Relaxed point defects in Mg3Cd2S5 (I-4m2)

Each is one defect in a periodic cell, named by the atoms that it adds and removes. Nearby atoms may have rearranged, and its site needn't be the most stable one. Unless it was free, the lattice is the bulk crystal's, which may come from another functional.

One S vacancy (Cd18Mg27S44, charge +2), relaxed in r2SCAN:
89
Lattice="12.2077 0 0 0 12.2077 0 6.1038 6.1038 14.336" pbc="T T T"
Mg 8.129 0.008 -0.001
Mg 8.129 4.061 -0.001
Mg 12.206 4.064 0.02
Mg 12.205 8.14 -0.001
Mg 12.206 12.212 0.019
S 4.086 6.11 1.349
S 8.121 6.11 1.349
S 4.086 10.167 1.349
S 8.12 10.167 1.349
S 4.077 2.034 1.381
S 8.132 2.035 1.382
S 12.209 2.033 1.397
S 12.207 6.107 1.389
S 12.208 10.171 1.39
Mg 2.039 2.033 2.716
Mg 6.104 2.033 2.749
Mg 10.171 2.033 2.715
Mg 2.07 6.137 2.701
Mg 6.104 6.108 2.735
Mg 10.136 6.136 2.701
Mg 2.071 10.136 2.702
Mg 10.136 10.136 2.7
Mg 6.104 10.165 2.735
S 2.089 4.079 4.087
S 6.106 4.071 4.109
S 10.122 4.077 4.087
S 2.019 8.136 4.135
S 6.103 8.136 4.101
S 10.188 8.136 4.134
S 2.088 12.195 4.087
S 6.106 12.202 4.108
S 10.122 12.195 4.086
Cd 12.21 4.561 5.285
Cd 12.209 11.709 5.285
Cd 4.107 4.126 5.645
Cd 8.106 4.124 5.646
Cd 4.084 8.137 5.62
Cd 8.124 8.136 5.619
Cd 4.106 12.148 5.645
Cd 8.106 12.147 5.645
Cd 12.208 8.136 5.686
S 4.045 14.241 7.115
S 8.164 14.239 7.117
S 4.087 6.121 7.166
S 8.119 6.12 7.166
S 12.207 6.077 7.216
S 4.087 10.154 7.167
S 8.119 10.152 7.167
S 12.207 10.196 7.217
Cd 6.104 14.242 8.647
Cd 6.103 6.117 8.713
Cd 10.115 6.135 8.686
Cd 14.299 6.139 8.688
Cd 10.115 10.134 8.688
Cd 14.3 10.137 8.688
Cd 6.103 10.157 8.714
Cd 9.677 14.238 9.05
Cd 14.738 14.243 9.047
S 6.104 8.137 10.232
S 10.169 8.134 10.225
S 14.245 8.138 10.226
S 6.103 12.222 10.198
S 10.161 12.151 10.247
S 14.25 12.154 10.245
S 6.103 16.26 10.198
S 10.162 16.327 10.246
S 14.251 16.33 10.246
Mg 8.131 8.137 11.598
Mg 12.207 8.137 11.584
Mg 16.283 8.138 11.599
Mg 8.102 12.17 11.632
Mg 12.206 12.201 11.618
Mg 16.309 12.171 11.63
Mg 8.102 16.312 11.631
Mg 12.207 16.278 11.618
Mg 16.31 16.313 11.631
S 8.133 14.241 12.943
S 12.206 14.24 12.937
S 16.279 14.242 12.943
S 8.132 6.119 12.984
S 12.207 6.109 12.951
S 16.281 6.12 12.984
S 8.13 10.154 12.984
S 12.206 10.164 12.953
S 16.281 10.157 12.984
Mg 10.18 6.112 14.334
Mg 10.178 10.165 14.335
Mg 10.176 14.242 14.314
Mg 14.236 14.242 14.313

One S vacancy (Cd18Mg27S44, charge -2), loosely relaxed in r2SCAN:
89
Lattice="12.2077 0 0 0 12.2077 0 6.1038 6.1038 14.336" pbc="T T T"
Mg 4.06 8.113 0.009
Mg 8.151 8.15 0.026
Mg 12.194 8.125 -0.001
Mg 8.154 12.206 0.007
S 12.207 2.042 1.345
S 8.171 2.033 1.391
S 4.064 2.057 1.378
S 4.012 6.083 1.425
S 8.125 6.103 1.39
S 12.194 6.091 1.382
S 4.107 10.161 1.361
S 8.206 10.192 1.424
S 12.212 10.166 1.37
Mg 2.057 10.145 2.738
Mg 6.113 2.041 2.761
Mg 10.216 2.028 2.826
Mg 2.013 2.052 2.806
Mg 6.079 6.101 2.768
Mg 10.167 6.084 2.788
Mg 6.138 10.176 2.764
Mg 1.966 5.985 2.866
Mg 10.246 10.26 2.865
S 2.109 12.172 4.043
S 6.049 4.076 4.124
S 10.161 4.071 4.138
S 2.038 8.105 4.101
S 6.108 8.14 4.13
S 10.171 8.149 4.113
S 6.185 12.207 4.114
S 13.999 3.991 4.292
S 10.422 12.267 4.285
Cd 3.951 4.042 5.617
Cd 8.118 4.027 5.648
Cd 8.266 12.237 5.634
Cd 4.103 12.253 5.622
Cd 4.053 8.132 5.663
Cd 8.157 8.133 5.675
Cd 12.213 8.116 5.655
Cd 12.61 12.505 6.063
Cd 11.804 3.678 6.236
S 4.057 6.089 7.166
S 8.152 6.093 7.18
S 12.224 6.121 7.173
S 12.19 10.128 7.154
S 4.061 10.184 7.153
S 8.153 10.184 7.168
S 8.093 14.223 7.179
S 4.091 14.259 7.159
Cd 13.86 13.839 8.102
Cd 10.465 14.642 8.271
Cd 14.217 5.982 8.712
Cd 6.099 6.086 8.668
Cd 10.22 6.133 8.712
Cd 14.201 10.148 8.683
Cd 6.1 10.189 8.659
Cd 10.206 10.296 8.701
Cd 6.082 14.246 8.679
S 10.232 12.454 10.048
S 14.164 16.031 10.039
S 6.105 8.141 10.203
S 14.248 8.08 10.207
S 10.175 8.215 10.219
S 6.117 12.204 10.221
S 14.246 12.191 10.195
S 6.069 16.28 10.232
S 10.135 16.347 10.291
Mg 16.258 12.202 11.545
Mg 8.227 12.279 11.47
Mg 12.202 12.25 11.505
Mg 16.157 16.207 11.467
Mg 12.225 16.252 11.527
Mg 12.216 8.145 11.573
Mg 16.273 8.112 11.564
Mg 8.142 8.17 11.568
Mg 8.107 16.301 11.597
S 16.255 6.045 12.909
S 8.157 10.238 12.909
S 12.205 10.204 12.941
S 16.275 10.158 12.941
S 8.126 6.142 12.973
S 12.23 6.096 12.954
S 8.131 14.246 12.962
S 12.214 14.239 12.988
S 16.264 14.229 12.951
Mg 10.179 6.11 14.335
Mg 6.114 10.186 14.306
Mg 10.171 10.189 14.326
Mg 14.244 10.177 14.334
Mg 18.286 18.304 14.325

One S vacancy (Cd18Mg27S44, charge +1, atomic moments summing to 0.3 μB), relaxed in r2SCAN:
89
Lattice="12.2077 0 0 0 12.2077 0 6.1038 6.1038 14.336" pbc="T T T"
Mg 4.065 8.139 0.003
Mg 8.14 8.139 0.002
S 4.071 2.035 1.374
S 8.139 2.034 1.373
S 12.208 2.035 1.372
S 4.067 6.103 1.377
S 8.143 6.103 1.377
S 12.208 6.103 1.38
S 4.065 10.175 1.377
S 8.142 10.175 1.378
S 12.208 10.175 1.38
Mg 2.034 2.033 2.733
Mg 6.105 2.032 2.747
Mg 10.175 2.033 2.733
Mg 2.037 6.111 2.747
Mg 6.105 6.105 2.744
Mg 10.172 6.111 2.748
Mg 2.036 10.165 2.748
Mg 6.103 10.168 2.744
Mg 10.172 10.165 2.748
S 2.043 4.056 4.125
S 6.105 4.067 4.112
S 10.17 4.055 4.126
S 2.029 8.138 4.131
S 6.104 8.136 4.11
S 10.179 8.137 4.132
S 2.04 12.219 4.127
S 6.104 12.205 4.113
S 10.169 12.219 4.128
Cd 4.089 4.094 5.645
Cd 8.124 4.094 5.643
Cd 12.212 4.159 5.58
Cd 4.079 8.137 5.636
Cd 8.129 8.137 5.636
Cd 12.209 12.124 5.587
Cd 4.086 12.181 5.644
Cd 8.122 12.179 5.644
Cd 12.208 8.139 5.66
S 4.042 14.24 7.146
S 8.163 14.241 7.146
S 4.077 6.11 7.167
S 8.132 6.108 7.166
S 12.207 6.077 7.187
S 4.076 10.165 7.167
S 8.131 10.164 7.167
S 12.208 10.198 7.188
Cd 6.105 6.111 8.698
Cd 10.147 6.118 8.688
Cd 14.268 6.118 8.689
Cd 6.104 10.16 8.698
Cd 10.147 10.152 8.689
Cd 14.269 10.155 8.69
Cd 6.102 14.24 8.673
Cd 14.319 14.24 8.741
Cd 10.078 14.238 8.755
S 6.104 8.136 10.224
S 10.173 8.135 10.22
S 14.242 8.136 10.22
S 6.103 12.211 10.202
S 10.185 12.197 10.208
S 14.229 12.202 10.205
S 6.103 16.269 10.201
S 10.186 16.28 10.207
S 14.229 16.278 10.204
Mg 8.136 8.136 11.589
Mg 12.207 8.136 11.587
Mg 16.279 8.137 11.589
Mg 8.129 12.204 11.586
Mg 12.208 12.206 11.6
Mg 16.283 12.205 11.585
Mg 8.13 16.277 11.585
Mg 12.208 16.273 11.599
Mg 16.283 16.276 11.584
S 8.137 6.098 12.956
S 12.206 6.101 12.959
S 16.274 6.098 12.955
S 8.137 10.174 12.955
S 12.205 10.17 12.96
S 16.274 10.175 12.956
S 8.139 14.241 12.953
S 12.206 14.239 12.96
S 16.274 14.241 12.953
Mg 6.101 6.101 14.33
Mg 10.17 6.103 14.335
Mg 14.241 6.103 14.334
Mg 6.102 10.177 14.331
Mg 10.17 10.174 14.334
Mg 14.241 10.174 14.334
Mg 6.102 14.243 14.334

One Mg vacancy (Cd18Mg26S45, charge -2), relaxed in r2SCAN:
89
Lattice="12.2077 0 0 0 12.2077 0 6.1038 6.1038 14.336" pbc="T T T"
Mg 12.206 4.086 0.013
Mg 12.206 8.123 0.013
Mg 4.07 12.208 0.015
Mg 8.135 12.206 0.015
Mg 12.207 12.209 0.011
Mg 4.075 4.131 0.059
Mg 8.133 4.13 0.06
Mg 4.073 8.078 0.058
Mg 8.133 8.075 0.058
S 4.064 2.026 1.374
S 8.144 2.025 1.374
S 12.207 2.034 1.385
S 4.026 6.105 1.361
S 8.181 6.103 1.363
S 12.208 6.104 1.398
S 4.065 10.181 1.373
S 8.144 10.179 1.374
S 12.207 10.175 1.386
Mg 2.091 6.103 2.724
Mg 10.118 6.103 2.722
Mg 2.047 2.051 2.763
Mg 6.104 2.083 2.787
Mg 10.161 2.05 2.764
Mg 6.104 10.113 2.788
Mg 2.047 10.155 2.762
Mg 10.16 10.155 2.764
S 2.033 4.066 4.137
S 6.108 4.093 4.06
S 10.181 4.066 4.137
S 2.033 8.14 4.137
S 6.108 8.103 4.062
S 10.18 8.139 4.137
S 2.039 12.206 4.125
S 6.105 12.203 4.106
S 10.17 12.206 4.126
Cd 4.17 4.067 5.566
Cd 8.047 4.071 5.565
Cd 12.211 4.069 5.636
Cd 4.169 8.136 5.567
Cd 8.047 8.139 5.569
Cd 12.211 8.134 5.635
Cd 4.093 12.204 5.649
Cd 8.117 12.208 5.649
Cd 12.209 12.206 5.645
S 4.06 6.1 7.143
S 8.152 6.103 7.144
S 12.21 6.102 7.176
S 4.062 10.163 7.172
S 8.148 10.167 7.172
S 12.209 10.175 7.18
S 4.064 14.246 7.171
S 8.15 14.25 7.17
S 12.21 14.237 7.18
Cd 6.106 6.102 8.627
Cd 10.158 6.103 8.666
Cd 14.263 6.101 8.666
Cd 6.105 10.179 8.678
Cd 10.167 10.178 8.696
Cd 14.251 10.177 8.695
Cd 6.108 14.232 8.676
Cd 10.168 14.235 8.695
Cd 14.253 14.233 8.695
S 6.104 8.125 10.197
S 10.175 8.131 10.216
S 14.242 8.13 10.216
S 6.104 12.206 10.23
S 10.177 12.207 10.239
S 14.24 12.205 10.239
S 6.103 16.287 10.196
S 10.175 16.282 10.216
S 14.242 16.28 10.215
Mg 8.132 8.14 11.577
Mg 12.208 8.143 11.592
Mg 16.283 8.138 11.577
Mg 8.139 12.207 11.616
Mg 12.207 12.205 11.63
Mg 16.277 12.205 11.616
Mg 8.132 16.276 11.576
Mg 12.208 16.268 11.592
Mg 16.283 16.275 11.577
S 8.134 6.104 12.955
S 12.207 6.102 12.955
S 16.28 6.103 12.956
S 8.134 10.153 12.957
S 12.208 10.155 12.961
S 16.28 10.152 12.956
S 8.132 14.262 12.954
S 12.208 14.256 12.961
S 16.281 14.261 12.954

One interstitial S atom (Cd18Mg27S46, charge -2), loosely relaxed in r2SCAN:
91
Lattice="12.2077 0 0 0 12.2077 0 6.1038 6.1038 14.336" pbc="T T T"
Mg 0.029 8.136 0.04
Mg 8.108 8.137 0.04
S 4.07 2.035 1.277
S 8.141 2.034 1.359
S 12.208 2.033 1.358
S 4.069 6.112 1.374
S 8.101 6.074 1.357
S 12.244 6.073 1.355
S 4.069 10.165 1.374
S 8.103 10.2 1.359
S 12.245 10.2 1.355
Mg 2.069 2.034 2.684
Mg 6.071 2.033 2.682
Mg 10.175 2.03 2.745
Mg 10.173 6.082 2.687
Mg 10.175 10.185 2.689
Mg 2.039 6.112 2.769
Mg 6.098 6.11 2.77
Mg 2.039 10.164 2.77
Mg 6.098 10.163 2.769
S 10.18 8.132 3.84
S 6.052 12.239 4.049
S 2.084 4.036 4.051
S 6.051 4.034 4.05
S 10.172 4.055 4.086
S 2.016 8.138 4.138
S 6.127 8.137 4.138
S 2.088 12.24 4.051
S 10.174 12.214 4.086
Cd 8.092 4 5.58
Cd 12.251 4.007 5.582
Cd 8.092 12.265 5.578
Cd 12.255 12.269 5.582
Cd 4.067 4.085 5.659
Cd 4.071 8.137 5.654
Cd 8.175 8.129 5.711
Cd 12.175 8.134 5.713
Cd 4.071 12.19 5.66
S 10.174 8.133 7.143
S 7.891 5.85 7.167
S 12.459 5.857 7.169
S 4.069 6.108 7.168
S 4.074 10.167 7.167
S 7.895 10.415 7.164
S 12.461 10.414 7.166
S 4.071 14.241 7.168
S 8.147 14.237 7.166
S 12.203 14.241 7.167
Cd 10.174 6.141 8.6
Cd 10.181 10.132 8.593
Cd 6.124 14.239 8.675
Cd 10.174 14.239 8.685
Cd 14.227 14.243 8.676
Cd 6.041 6.052 8.756
Cd 14.308 6.054 8.759
Cd 6.047 10.219 8.755
Cd 14.312 10.22 8.756
S 6.095 8.136 10.247
S 14.258 8.137 10.248
S 10.175 12.178 10.187
S 10.173 16.301 10.189
S 6.073 12.258 10.286
S 14.277 12.26 10.285
S 6.071 16.22 10.286
S 14.277 16.222 10.289
S 10.176 8.138 10.461
Mg 8.132 8.137 11.63
Mg 12.22 8.137 11.63
Mg 16.28 8.136 11.589
Mg 8.153 12.21 11.561
Mg 12.196 12.211 11.56
Mg 8.151 16.271 11.561
Mg 12.195 16.271 11.561
Mg 16.278 12.24 11.653
Mg 16.278 16.239 11.655
S 8.117 6.071 12.969
S 12.233 6.071 12.969
S 16.277 6.104 12.975
S 8.117 10.202 12.969
S 12.232 10.203 12.969
S 16.277 10.169 12.973
S 8.149 14.241 12.957
S 12.196 14.241 12.957
S 16.276 14.239 13.061
Mg 6.108 6.105 14.331
Mg 14.24 6.104 14.333
Mg 6.107 10.169 14.329
Mg 10.174 10.2 14.292
Mg 14.24 10.17 14.331
Mg 10.172 14.242 14.335
Mg 10.174 18.285 14.293

One interstitial S atom (Cd18Mg27S46, charge -1, atomic moments summing to 0.7 μB), loosely relaxed in r2SCAN:
91
Lattice="12.2077 0 0 0 12.2077 0 6.1038 6.1038 14.336" pbc="T T T"
Mg 0.018 8.139 0.024
Mg 8.12 8.137 0.022
S 4.07 2.033 1.308
S 8.141 2.029 1.364
S 12.208 2.039 1.364
S 4.061 6.107 1.371
S 8.103 6.081 1.354
S 12.232 6.085 1.357
S 4.079 10.167 1.37
S 8.115 10.19 1.358
S 12.244 10.195 1.354
Mg 6.082 2.004 2.703
Mg 10.175 2.03 2.743
Mg 2.058 2.059 2.704
Mg 10.167 6.078 2.678
Mg 10.181 10.192 2.68
Mg 2.032 6.124 2.76
Mg 6.09 6.084 2.752
Mg 6.106 10.149 2.759
Mg 2.05 10.188 2.751
S 10.179 8.135 3.866
S 6.042 4.021 4.06
S 2.035 4.071 4.083
S 10.138 4.062 4.087
S 6.108 8.111 4.12
S 2.035 8.162 4.121
S 2.099 12.25 4.06
S 6.105 12.201 4.084
S 10.21 12.207 4.089
Cd 8.071 3.936 5.594
Cd 4.05 4.074 5.648
Cd 12.19 4.109 5.593
Cd 8.169 7.984 5.62
Cd 12.184 8.288 5.623
Cd 4.091 12.197 5.649
Cd 8.158 12.163 5.596
Cd 12.279 12.337 5.593
Cd 4.072 8.135 5.657
S 7.875 5.836 7.165
S 12.267 6.044 7.165
S 3.988 6.101 7.166
S 10.175 8.137 7.169
S 4.155 10.17 7.165
S 8.083 10.227 7.166
S 12.476 10.437 7.165
S 4.071 14.24 7.164
S 8.14 14.156 7.163
S 12.209 14.325 7.162
Cd 5.975 6.032 8.735
Cd 10.024 6.13 8.713
Cd 14.204 6.12 8.734
Cd 6.147 10.15 8.734
Cd 10.326 10.147 8.712
Cd 14.377 10.238 8.735
Cd 6.112 14.217 8.68
Cd 10.175 14.241 8.672
Cd 14.237 14.26 8.679
S 6.103 8.1 10.241
S 14.246 8.171 10.241
S 6.109 12.203 10.245
S 10.199 12.206 10.213
S 10.149 16.276 10.212
S 14.24 16.275 10.244
S 14.289 12.267 10.268
S 6.06 16.211 10.267
S 10.172 8.139 10.467
Mg 16.278 8.135 11.584
Mg 8.16 12.204 11.572
Mg 12.228 12.22 11.578
Mg 16.305 12.228 11.625
Mg 8.12 16.26 11.578
Mg 12.189 16.278 11.57
Mg 16.252 16.252 11.625
Mg 8.116 8.13 11.654
Mg 12.231 8.144 11.651
S 8.116 6.065 12.977
S 12.228 6.078 12.972
S 16.272 6.103 12.964
S 8.12 10.195 12.975
S 12.232 10.208 12.977
S 16.281 10.169 12.963
S 8.144 14.232 12.96
S 12.202 14.25 12.959
S 16.277 14.241 13.021
Mg 18.305 6.108 14.333
Mg 6.103 10.174 14.332
Mg 10.175 10.19 14.306
Mg 14.249 10.167 14.333
Mg 10.173 14.241 14.333
Mg 10.173 18.292 14.306
Mg 14.242 18.309 14.333

One interstitial Mg atom (Cd18Mg28S45, charge +2), loosely relaxed in r2SCAN:
91
Lattice="12.2077 0 0 0 12.2077 0 6.1038 6.1038 14.336" pbc="T T T"
Mg 8.159 4.069 0.014
Mg 12.189 4.069 0.014
S 4.072 2.042 1.347
S 4.07 6.095 1.347
S 4.071 10.172 1.343
S 8.123 10.171 1.328
S 12.228 10.172 1.329
S 8.16 2.022 1.4
S 12.189 2.022 1.401
S 8.158 6.115 1.4
S 12.189 6.115 1.401
Mg 10.175 10.17 2.566
Mg 2.051 2.06 2.714
Mg 6.091 2.06 2.715
Mg 2.051 6.075 2.715
Mg 6.09 6.076 2.715
Mg 2.048 10.172 2.698
Mg 6.096 10.172 2.697
Mg 10.173 2.041 2.765
Mg 10.174 6.093 2.764
S 2.039 4.067 4.111
S 6.102 4.068 4.111
S 10.174 4.067 4.139
S 2.079 8.134 4.06
S 6.063 8.135 4.06
S 2.08 12.21 4.06
S 6.063 12.209 4.06
S 10.175 8.238 4.216
S 10.175 12.098 4.218
Cd 4.07 4.068 5.635
Cd 8.12 4.065 5.629
Cd 12.229 4.062 5.629
Cd 4.071 8.107 5.635
Cd 4.071 12.237 5.636
Cd 7.938 7.962 5.653
Cd 12.412 7.958 5.653
Mg 10.176 10.168 5.707
Cd 7.938 12.374 5.656
Cd 12.412 12.372 5.652
S 4.073 10.172 7.122
S 8.209 10.168 7.096
S 12.143 10.165 7.095
S 4.071 6.1 7.157
S 8.135 6.055 7.208
S 12.214 6.053 7.207
S 4.073 14.245 7.157
S 8.137 14.283 7.208
S 12.216 14.28 7.207
Cd 6.074 6.076 8.711
Cd 10.176 6.081 8.719
Cd 14.277 6.076 8.71
Cd 6.035 10.171 8.72
Cd 14.318 10.171 8.718
Cd 6.075 14.267 8.711
Cd 10.177 14.256 8.719
Cd 14.278 14.266 8.71
Cd 10.18 10.168 8.889
S 6.11 8.14 10.191
S 10.175 8.101 10.25
S 14.237 8.14 10.189
S 6.11 12.203 10.19
S 14.238 12.203 10.189
S 6.1 16.275 10.235
S 10.176 16.272 10.232
S 14.251 16.274 10.234
S 10.175 12.236 10.25
Mg 8.12 8.138 11.6
Mg 12.229 8.138 11.601
Mg 16.277 8.143 11.574
Mg 8.12 12.201 11.601
Mg 12.229 12.202 11.601
Mg 16.277 12.201 11.574
Mg 8.137 16.275 11.591
Mg 12.214 16.275 11.591
Mg 16.279 16.275 11.601
S 8.138 6.107 12.949
S 12.211 6.106 12.95
S 16.279 6.116 12.949
S 8.138 14.235 12.947
S 12.21 14.235 12.948
S 16.278 14.227 12.95
S 8.117 10.17 12.964
S 12.232 10.17 12.964
S 16.278 10.172 12.95
Mg 6.109 6.124 14.306
Mg 10.174 6.11 14.314
Mg 14.24 6.123 14.306
Mg 10.174 10.171 14.305
Mg 6.109 14.22 14.305
Mg 10.174 14.234 14.312
Mg 14.239 14.22 14.305

One interstitial Mg atom (Cd18Mg28S45, charge +1, atomic moments summing to 0.5 μB), relaxed in r2SCAN:
91
Lattice="12.2077 0 0 0 12.2077 0 6.1038 6.1038 14.336" pbc="T T T"
Mg 8.16 4.069 0.014
Mg 12.189 4.069 0.013
S 4.071 2.045 1.336
S 4.07 6.09 1.335
S 4.07 10.171 1.334
S 8.119 10.172 1.322
S 12.23 10.172 1.323
S 8.16 2.024 1.394
S 12.188 2.025 1.395
S 8.159 6.113 1.395
S 12.189 6.113 1.395
Mg 10.174 10.171 2.563
Mg 2.052 2.062 2.709
Mg 6.089 2.062 2.709
Mg 2.052 6.075 2.71
Mg 6.088 6.075 2.709
Mg 2.05 10.173 2.699
Mg 6.091 10.173 2.697
Mg 10.173 2.033 2.769
Mg 10.174 6.101 2.768
S 2.086 8.13 4.042
S 6.055 8.13 4.041
S 2.086 12.215 4.042
S 6.055 12.215 4.042
S 2.04 4.067 4.1
S 6.1 4.068 4.1
S 10.174 4.067 4.126
S 10.174 8.243 4.194
S 10.174 12.098 4.195
Cd 4.07 4.068 5.637
Cd 8.12 4.065 5.632
Cd 12.228 4.063 5.633
Cd 4.071 8.114 5.639
Cd 4.071 12.231 5.639
Cd 7.933 7.972 5.656
Cd 12.414 7.97 5.655
Mg 10.176 10.169 5.711
Cd 7.934 12.365 5.657
Cd 12.415 12.363 5.656
S 4.072 10.172 7.127
S 8.2 10.169 7.098
S 12.153 10.166 7.099
S 4.073 6.099 7.158
S 8.135 6.052 7.209
S 12.217 6.05 7.209
S 4.073 14.246 7.157
S 8.136 14.286 7.209
S 12.218 14.284 7.209
Cd 6.076 6.079 8.71
Cd 10.176 6.084 8.719
Cd 14.277 6.079 8.709
Cd 6.047 10.169 8.711
Cd 14.304 10.17 8.71
Cd 6.077 14.262 8.71
Cd 10.177 14.251 8.718
Cd 14.277 14.262 8.709
Cd 10.177 10.167 8.88
S 6.108 8.137 10.207
S 14.244 8.137 10.207
S 6.108 12.203 10.207
S 14.244 12.203 10.206
S 6.099 16.274 10.246
S 10.177 16.271 10.245
S 14.254 16.274 10.245
S 10.176 8.098 10.27
S 10.175 12.238 10.269
Mg 8.119 8.135 11.602
Mg 12.232 8.135 11.602
Mg 16.279 8.14 11.58
Mg 8.119 12.204 11.602
Mg 12.232 12.204 11.601
Mg 16.279 12.204 11.58
Mg 8.137 16.274 11.592
Mg 12.216 16.274 11.592
Mg 16.28 16.275 11.604
S 8.136 6.104 12.956
S 12.212 6.104 12.956
S 16.278 6.113 12.959
S 8.115 10.17 12.966
S 12.235 10.17 12.966
S 16.278 10.172 12.956
S 8.136 14.236 12.955
S 12.211 14.236 12.954
S 16.278 14.23 12.959
Mg 6.109 6.124 14.31
Mg 10.174 6.109 14.313
Mg 14.239 6.124 14.309
Mg 10.175 10.171 14.296
Mg 6.109 14.22 14.308
Mg 10.174 14.234 14.312
Mg 14.238 14.22 14.308

One interstitial Cd atom (Cd19Mg27S45, charge +2), relaxed in r2SCAN:
91
Lattice="12.2077 0 0 0 12.2077 0 6.1038 6.1038 14.336" pbc="T T T"
S 4.072 2.042 1.348
S 4.07 6.094 1.347
S 4.072 10.172 1.343
S 8.117 10.171 1.332
S 12.237 10.17 1.33
S 8.149 2.032 1.382
S 12.2 2.032 1.382
S 8.148 6.105 1.383
S 12.201 6.106 1.382
Mg 10.178 10.17 2.557
Mg 2.051 2.061 2.713
Mg 6.092 2.062 2.715
Mg 10.175 2.082 2.72
Mg 2.05 6.074 2.714
Mg 6.09 6.075 2.713
Mg 10.175 6.053 2.72
Mg 2.052 10.171 2.701
Mg 6.093 10.172 2.701
S 2.039 4.067 4.111
S 6.102 4.069 4.112
S 10.174 4.067 4.136
S 2.079 8.133 4.06
S 6.063 8.134 4.061
S 10.175 8.175 4.147
S 2.082 12.21 4.059
S 6.064 12.21 4.061
S 10.176 12.164 4.147
Cd 4.07 4.068 5.636
Cd 8.12 4.066 5.627
Cd 12.228 4.061 5.627
Cd 4.071 8.106 5.636
Cd 4.072 12.238 5.637
Cd 7.939 7.962 5.653
Cd 12.41 7.959 5.652
Cd 10.172 10.169 5.715
Cd 7.938 12.374 5.658
Cd 12.412 12.371 5.65
S 4.071 10.172 7.123
S 4.071 6.1 7.158
S 8.137 6.055 7.207
S 12.213 6.052 7.206
S 8.116 10.168 7.161
S 12.234 10.165 7.157
S 4.073 14.244 7.158
S 8.139 14.284 7.207
S 12.215 14.278 7.204
Cd 6.075 6.075 8.709
Cd 10.176 6.077 8.718
Cd 14.276 6.075 8.709
Cd 6.077 14.269 8.71
Cd 10.178 14.26 8.718
Cd 14.277 14.267 8.707
Cd 5.975 10.171 8.779
Cd 14.374 10.171 8.777
Cd 10.181 10.168 8.89
S 6.103 8.124 10.21
S 10.175 8.096 10.244
S 14.244 8.124 10.208
S 6.104 12.219 10.208
S 10.175 12.241 10.244
S 14.245 12.218 10.208
S 6.1 16.276 10.236
S 10.176 16.272 10.233
S 14.251 16.274 10.234
Mg 8.126 8.134 11.599
Mg 12.223 8.132 11.6
Mg 16.277 8.129 11.595
Mg 8.126 12.207 11.599
Mg 12.224 12.207 11.599
Mg 16.278 12.213 11.594
Mg 8.137 16.275 11.591
Mg 12.213 16.275 11.59
Mg 16.278 16.274 11.601
S 8.14 6.105 12.949
S 8.128 10.17 12.95
S 12.219 10.17 12.948
S 16.277 10.171 12.95
S 8.141 14.237 12.947
S 12.208 14.237 12.948
S 12.209 6.103 12.95
S 16.278 6.105 12.963
S 16.277 14.236 12.962
Mg 6.113 6.12 14.308
Mg 10.174 6.109 14.315
Mg 14.235 6.12 14.31
Mg 6.099 10.173 14.327
Mg 10.174 10.171 14.305
Mg 14.246 10.173 14.327
Mg 6.114 14.223 14.305
Mg 10.174 14.235 14.314
Mg 14.234 14.223 14.308

S in place of one Mg atom (Cd18Mg26S46, charge +2), loosely relaxed in r2SCAN:
90
Lattice="12.2077 0 0 0 12.2077 0 6.1038 6.1038 14.336" pbc="T T T"
S 3.925 6.101 1.346
S 12.2 6.103 1.346
S 4.063 2.046 1.379
S 8.142 2.047 1.383
S 12.207 2.039 1.361
S 8.264 6.104 1.37
S 4.064 10.156 1.38
S 8.141 10.16 1.384
S 12.205 10.169 1.361
Mg 2.016 2.015 2.736
Mg 6.101 1.998 2.657
Mg 10.192 2.016 2.738
Mg 2.015 10.185 2.735
Mg 6.101 10.198 2.663
Mg 10.19 10.188 2.738
Mg 1.949 6.102 2.773
Mg 10.258 6.104 2.788
S 6.114 6.104 2.869
S 2.026 4.06 4.104
S 10.183 4.059 4.109
S 6.113 4.415 4.099
S 6.114 7.802 4.104
S 2.026 8.142 4.105
S 10.184 8.147 4.111
S 2.022 12.204 4.103
S 6.103 12.205 4.088
S 10.183 12.206 4.106
Cd 4.047 12.205 5.604
Cd 8.158 12.208 5.608
Cd 12.208 12.204 5.644
Cd 12.211 4.052 5.666
Cd 12.212 8.151 5.669
Cd 3.858 4.109 5.783
Cd 8.348 4.115 5.784
Cd 3.87 8.094 5.772
Cd 8.347 8.099 5.787
S 4.101 10.175 7.127
S 8.111 10.181 7.134
S 4.099 14.234 7.129
S 8.108 14.238 7.13
S 4.08 6.103 7.248
S 12.214 6.101 7.157
S 12.208 10.176 7.162
S 12.207 14.235 7.16
S 8.142 6.105 7.258
Cd 6.103 10.165 8.705
Cd 10.169 10.176 8.677
Cd 14.252 10.175 8.671
Cd 6.103 14.249 8.706
Cd 10.166 14.235 8.672
Cd 14.249 14.235 8.672
Cd 6.107 6.103 8.797
Cd 10.235 6.101 8.755
Cd 14.198 6.103 8.75
S 6.102 8.158 10.243
S 10.175 8.158 10.216
S 14.242 8.158 10.213
S 6.098 12.206 10.194
S 10.16 12.207 10.188
S 14.249 12.205 10.184
S 6.101 16.255 10.243
S 10.174 16.253 10.214
S 14.24 16.254 10.212
Mg 12.206 12.206 11.541
Mg 8.148 8.138 11.59
Mg 12.209 8.146 11.581
Mg 16.264 8.14 11.592
Mg 8.133 12.207 11.559
Mg 16.272 12.207 11.561
Mg 8.148 16.273 11.59
Mg 12.207 16.264 11.581
Mg 16.262 16.272 11.592
S 8.134 10.183 12.947
S 8.134 14.23 12.948
S 8.143 6.101 12.959
S 12.207 6.101 12.957
S 16.267 6.102 12.96
S 12.206 10.189 12.954
S 16.27 10.186 12.953
S 12.206 14.222 12.954
S 16.269 14.228 12.954
Mg 6.101 6.103 14.321
Mg 10.172 6.101 14.322
Mg 14.239 6.103 14.324
Mg 14.239 10.148 14.298
Mg 6.101 10.167 14.313
Mg 10.165 10.151 14.294
Mg 6.1 14.247 14.314
Mg 10.165 14.26 14.294
Mg 14.239 14.267 14.3
